Relaxed structures from a DFT study of a free-standing 1.09 nm thick (110) film of Ir (Fm-3m); 8 atomic layers, with 9.5 F atoms/nm² adsorbed in an ordered layer on the top face

They can include metastable forms, forms that only their symmetry keeps from distorting, and reference structures, such as a clean host or a free molecule. Many lattices were held, and may come from another functional.

A film (1 F and 8 Ir atoms), relaxed in PBEsol:
9
Lattice="2.724 0 0 0 3.8524 0 0 0 24.5" pbc="T T F"
Ir 1.409 1.948 7.618
Ir 0.047 0.024 8.761
Ir 1.405 1.962 10.216
Ir 0.042 0.032 11.543
Ir 1.402 1.95 12.857
Ir 0.038 0.035 14.248
Ir 1.399 1.997 15.637
Ir 0.036 0.009 16.856
F 0.031 0.771 18.589

A film (1 F and 8 Ir atoms), relaxed in PBEsol:
9
Lattice="2.724 0 0 0 3.8524 0 0 0 24.5" pbc="T T F"
Ir 1.377 2.078 7.516
Ir 0.016 0.152 8.67
Ir 1.377 2.078 10.117
Ir 0.014 0.151 11.459
Ir 1.378 2.078 12.754
Ir 0.015 0.15 14.161
Ir 1.377 2.077 15.505
Ir 0.015 0.153 16.765
F 1.377 0.134 18.379

A film (1 F and 8 Ir atoms), relaxed in PBEsol:
9
Lattice="2.724 0 0 0 3.8524 0 0 0 24.5" pbc="T T F"
Ir 1.376 2.02 7.645
Ir 0.014 0.091 8.789
Ir 1.376 2.006 10.243
Ir 0.014 0.084 11.571
Ir 1.376 2.019 12.885
Ir 0.014 0.083 14.277
Ir 1.376 1.975 15.667
Ir 0.014 0.11 16.886
F 0.014 3.228 18.63

A film (1 F and 8 Ir atoms), relaxed in r2SCAN:
9
Lattice="2.724 0 0 0 3.8524 0 0 0 24.5" pbc="T T F"
Ir 1.376 2.03 7.611
Ir 0.014 0.103 8.758
Ir 1.376 2.02 10.225
Ir 0.014 0.099 11.573
Ir 1.376 2.034 12.886
Ir 0.014 0.103 14.294
Ir 1.376 1.983 15.695
Ir 0.014 0.116 16.922
F 0.014 3.128 18.628

A film (1 F and 8 Ir atoms, net moment 0.7 μB), relaxed in r2SCAN:
9
Lattice="2.724 0 0 0 3.8524 0 0 0 24.5" pbc="T T F"
Ir 1.376 2.031 7.609
Ir 0.014 0.103 8.759
Ir 1.376 2.019 10.226
Ir 0.014 0.099 11.573
Ir 1.376 2.033 12.885
Ir 0.014 0.103 14.296
Ir 1.376 1.982 15.695
Ir 0.014 0.117 16.923
F 0.014 3.129 18.627
